Relaxed structures from a DFT study of these cases:
- the etch step (*Si)2(*SiH)GeH + H(g) → (*Si)(*SiH)GeH2 + *Si• (H• breaking the Ge-Si back bond, from the Ge side; Ge in place of the reacting Si atom) on Si(100)-(2×1), with one H on each dimer atom
- the etch step H(g) → H (on its neighbour Si), with the surface's Si-Si parted (the first reaction of H• near the Ge-Si back bond of (*Si)2(*SiH)GeH; Ge in place of the reacting Si atom) on Si(100)-(2×1), with one H on each dimer atom

They can include metastable forms and reference structures, such as a clean host or a free molecule. Learned potentials proposed many of the starting structures, and made any amorphous part.

A slab (GeH25Si55), relaxed in r2SCAN+rVV10 with the first 32 atoms held:
81
Lattice="10.8715 0 0 0 10.8715 0 0 0 22.5" pbc="T T F"
H 0.806 0.806 6.005
H 6.239 0.804 6
H 1.912 1.912 6.005
H 7.35 1.914 6
H 3.524 3.524 6.005
H 8.957 3.522 6
H 4.63 4.63 6.005
H 10.068 4.632 6
H 0.804 6.239 6
H 6.242 6.242 6.005
H 7.348 7.348 6.005
H 1.914 7.35 6
H 3.522 8.957 6
H 8.959 8.959 6.005
H 4.632 10.068 6
H 10.066 10.066 6.005
Si 0 0 6.928
Si 5.436 0 6.928
Si 2.718 2.718 6.928
Si 8.154 2.718 6.928
Si 0 5.436 6.928
Si 5.436 5.436 6.928
Si 2.718 8.154 6.928
Si 8.154 8.154 6.928
Si 4.077 1.359 8.287
Si 9.513 1.359 8.287
Si 1.359 4.077 8.287
Si 6.795 4.077 8.287
Si 4.077 6.795 8.287
Si 9.513 6.795 8.287
Si 1.359 9.513 8.287
Si 6.795 9.513 8.287
Si 8.129 0.024 9.643
Si 5.452 2.699 9.647
Si 10.862 2.737 9.638
Si 8.168 5.417 9.625
Si 2.697 5.458 9.644
Si 0.027 8.127 9.642
Si 5.412 8.177 9.648
Si 2.743 10.849 9.648
Si 1.379 1.374 10.93
Si 4.082 4.091 10.932
Si 6.805 6.8 10.916
Si 9.521 9.514 10.909
Si 9.504 4.074 11.039
Si 6.783 1.358 11.082
Si 1.362 6.788 11.086
Si 4.079 9.511 11.096
Si 5.467 5.429 12.229
Si 8.156 8.169 12.224
Si 0.016 10.866 12.216
Si 2.731 2.739 12.261
Si 10.811 5.451 12.437
Si 5.424 0.015 12.499
Si 8.173 2.711 12.451
Si 2.715 8.144 12.499
Si 1.192 3.856 13.626
Si 9.563 1.239 13.689
Si 6.774 4.151 13.703
Si 4.251 6.772 13.706
Si 9.434 6.892 13.719
Si 6.885 9.457 13.718
Si 1.284 9.591 13.726
Si 3.993 1.456 13.77
H 2.126 4.636 14.718
Si 7.665 5.946 14.936
Si 6.002 7.671 14.941
Si 10.37 8.667 14.939
Si 8.66 10.355 14.931
Si 2.191 0.505 14.955
Si 0.422 2.127 14.956
Si 5.106 3.148 14.989
Ge 3.716 5.09 15.263
H 0.039 2.588 16.323
H 5.577 2.682 16.326
H 8.053 5.559 16.325
H 5.585 8.051 16.323
H 10.754 8.278 16.329
H 8.287 10.766 16.317
H 2.556 0.124 16.352
H 3.416 5.518 16.708

A slab (GeH25Si55), relaxed in r2SCAN+rVV10 with the first 32 atoms held:
81
Lattice="10.8715 0 0 0 10.8715 0 0 0 25" pbc="T T F"
H 0.806 0.806 6.005
H 6.239 0.804 6
H 1.912 1.912 6.005
H 7.35 1.914 6
H 3.524 3.524 6.005
H 8.957 3.522 6
H 4.63 4.63 6.005
H 10.068 4.632 6
H 0.804 6.239 6
H 6.242 6.242 6.005
H 7.348 7.348 6.005
H 1.914 7.35 6
H 3.522 8.957 6
H 8.959 8.959 6.005
H 4.632 10.068 6
H 10.066 10.066 6.005
Si 0 0 6.928
Si 5.436 0 6.928
Si 2.718 2.718 6.928
Si 8.154 2.718 6.928
Si 0 5.436 6.928
Si 5.436 5.436 6.928
Si 2.718 8.154 6.928
Si 8.154 8.154 6.928
Si 4.077 1.359 8.287
Si 9.513 1.359 8.287
Si 1.359 4.077 8.287
Si 6.795 4.077 8.287
Si 4.077 6.795 8.287
Si 9.513 6.795 8.287
Si 1.359 9.513 8.287
Si 6.795 9.513 8.287
Si 8.129 0.024 9.643
Si 5.452 2.699 9.647
Si 10.862 2.737 9.638
Si 8.168 5.417 9.625
Si 2.697 5.458 9.644
Si 0.027 8.127 9.642
Si 5.412 8.177 9.648
Si 2.743 10.849 9.648
Si 1.379 1.374 10.93
Si 4.082 4.091 10.932
Si 6.805 6.8 10.916
Si 9.521 9.514 10.909
Si 9.504 4.074 11.039
Si 6.783 1.358 11.082
Si 1.362 6.788 11.086
Si 4.079 9.511 11.096
Si 5.467 5.429 12.229
Si 8.156 8.169 12.224
Si 0.016 10.866 12.216
Si 2.731 2.739 12.261
Si 10.811 5.451 12.437
Si 5.424 0.015 12.499
Si 8.173 2.711 12.451
Si 2.715 8.144 12.499
Si 1.192 3.856 13.626
Si 9.563 1.239 13.689
Si 6.774 4.151 13.703
Si 4.251 6.772 13.706
Si 9.434 6.892 13.719
Si 6.885 9.457 13.718
Si 1.284 9.591 13.726
Si 3.993 1.456 13.77
H 2.126 4.636 14.718
Si 7.665 5.946 14.936
Si 6.002 7.671 14.941
Si 10.37 8.667 14.939
Si 8.66 10.355 14.931
Si 2.191 0.505 14.955
Si 0.422 2.127 14.956
Si 5.106 3.148 14.989
Ge 3.715 5.09 15.263
H 0.039 2.588 16.323
H 5.577 2.682 16.326
H 8.053 5.559 16.325
H 5.585 8.051 16.323
H 10.754 8.278 16.329
H 8.287 10.766 16.317
H 2.556 0.124 16.352
H 3.416 5.518 16.708

A slab (GeH25Si55, net moment 1 μB), relaxed in r2SCAN+rVV10 with the first 32 atoms held:
81
Lattice="10.8715 0 0 0 10.8715 0 0 0 25" pbc="T T F"
H 0.806 0.806 6.006
H 6.239 0.804 6
H 1.912 1.912 6.006
H 7.35 1.914 6
H 3.524 3.524 6.006
H 8.957 3.522 6
H 4.63 4.63 6.006
H 10.068 4.632 6
H 0.804 6.239 6
H 6.242 6.242 6.006
H 7.348 7.348 6.006
H 1.914 7.35 6
H 3.522 8.957 6
H 8.959 8.959 6.006
H 4.632 10.068 6
H 10.066 10.066 6.006
Si 0 0 6.928
Si 5.436 0 6.928
Si 2.718 2.718 6.928
Si 8.154 2.718 6.928
Si 0 5.436 6.928
Si 5.436 5.436 6.928
Si 2.718 8.154 6.928
Si 8.154 8.154 6.928
Si 4.077 1.359 8.287
Si 9.513 1.359 8.287
Si 1.359 4.077 8.287
Si 6.795 4.077 8.287
Si 4.077 6.795 8.287
Si 9.513 6.795 8.287
Si 1.359 9.513 8.287
Si 6.795 9.513 8.287
Si 8.128 0.024 9.643
Si 5.455 2.694 9.641
Si 2.692 5.459 9.644
Si 0.021 8.125 9.641
Si 5.416 8.168 9.642
Si 2.733 10.868 9.636
Si 10.852 2.742 9.652
Si 8.19 5.407 9.652
Si 1.363 1.371 10.938
Si 4.063 4.064 10.915
Si 6.791 6.776 10.922
Si 9.505 9.502 10.909
Si 4.077 9.529 11.046
Si 6.791 1.363 11.081
Si 9.535 4.08 11.111
Si 1.354 6.792 11.085
Si 5.412 5.412 12.234
Si 8.153 8.139 12.232
Si 10.856 10.868 12.22
Si 2.73 2.724 12.273
Si 2.699 8.199 12.436
Si 8.141 2.727 12.486
Si 0.033 5.439 12.537
Si 5.437 10.852 12.465
Si 4.204 6.844 13.598
Si 9.559 1.264 13.703
Si 4.008 1.388 13.725
Si 6.693 4.151 13.74
Si 9.427 6.865 13.74
Si 6.874 9.431 13.715
Si 1.261 9.588 13.715
Si 1.463 3.981 13.802
Si 2.191 0.491 14.94
Si 0.462 2.171 14.921
Si 5.931 7.659 14.938
Si 10.352 8.661 14.948
Si 8.65 10.362 14.94
Si 5.042 3.057 15.011
Si 7.622 5.947 14.951
Ge 3.081 4.364 15.576
H 3.324 5.78 16.102
H 2.561 0.108 16.335
H 0.075 2.534 16.317
H 5.601 2.514 16.285
H 7.988 5.575 16.35
H 5.515 8.04 16.32
H 10.74 8.293 16.341
H 8.267 10.751 16.329
H 2.481 3.587 16.772

A slab (GeH25Si55), relaxed in r2SCAN+rVV10 with the first 32 atoms held:
81
Lattice="10.8715 0 0 0 10.8715 0 0 0 25" pbc="T T F"
H 0.806 0.806 6.005
H 6.239 0.804 6
H 1.912 1.912 6.005
H 7.35 1.914 6
H 3.524 3.524 6.005
H 8.957 3.522 6
H 4.63 4.63 6.005
H 10.068 4.632 6
H 0.804 6.239 6
H 6.242 6.242 6.005
H 7.348 7.348 6.005
H 1.914 7.35 6
H 3.522 8.957 6
H 8.959 8.959 6.005
H 4.632 10.068 6
H 10.066 10.066 6.005
Si 0 0 6.928
Si 5.436 0 6.928
Si 2.718 2.718 6.928
Si 8.154 2.718 6.928
Si 0 5.436 6.928
Si 5.436 5.436 6.928
Si 2.718 8.154 6.928
Si 8.154 8.154 6.928
Si 4.077 1.359 8.287
Si 9.513 1.359 8.287
Si 1.359 4.077 8.287
Si 6.795 4.077 8.287
Si 4.077 6.795 8.287
Si 9.513 6.795 8.287
Si 1.359 9.513 8.287
Si 6.795 9.513 8.287
Si 8.129 0.023 9.643
Si 5.452 2.699 9.647
Si 10.862 2.737 9.638
Si 8.168 5.417 9.625
Si 2.697 5.458 9.643
Si 0.027 8.127 9.642
Si 5.412 8.177 9.648
Si 2.743 10.849 9.648
Si 1.379 1.374 10.931
Si 4.082 4.091 10.932
Si 6.805 6.8 10.916
Si 9.52 9.514 10.909
Si 9.503 4.074 11.039
Si 6.783 1.358 11.081
Si 1.362 6.788 11.085
Si 4.079 9.511 11.096
Si 5.467 5.429 12.229
Si 8.156 8.169 12.224
Si 0.016 10.866 12.216
Si 2.731 2.739 12.261
Si 10.811 5.451 12.437
Si 5.424 0.015 12.499
Si 8.173 2.711 12.45
Si 2.715 8.144 12.499
Si 1.193 3.857 13.626
Si 9.563 1.239 13.689
Si 6.774 4.15 13.703
Si 4.251 6.772 13.706
Si 9.434 6.891 13.719
Si 6.885 9.457 13.718
Si 1.284 9.591 13.726
Si 3.993 1.456 13.77
H 2.123 4.637 14.718
Si 7.665 5.946 14.936
Si 6.002 7.671 14.94
Si 10.37 8.666 14.939
Si 8.66 10.355 14.931
Si 2.191 0.504 14.955
Si 0.422 2.127 14.955
Si 5.106 3.148 14.989
Ge 3.716 5.09 15.263
H 0.039 2.588 16.323
H 5.576 2.682 16.326
H 8.053 5.559 16.325
H 5.584 8.051 16.322
H 10.754 8.277 16.329
H 8.287 10.766 16.317
H 2.556 0.123 16.352
H 3.415 5.518 16.707
